Relaxed surfaces of NbSe2 (P63/mmc)

Miller indices refer to the conventional cell with roughly a = 3.4 Å, c = 12.4 Å. A slab's termination, or an adsorbate's site, needn't be the most stable one. Unless it was free, the lattice is the bulk crystal's, which may come from another functional.

A (0001) slab (2 Nb and 4 Se atoms), relaxed in PBEsol:
6
Lattice="3.4199 0 0 -1.71 2.9617 0 0 0 24.2967" pbc="T T F"
Se 1.71 0.987 7.367
Nb 0 0 9.048
Se 1.71 0.987 10.711
Se 0 1.974 13.585
Nb 0 0 15.248
Se 0 1.974 16.93
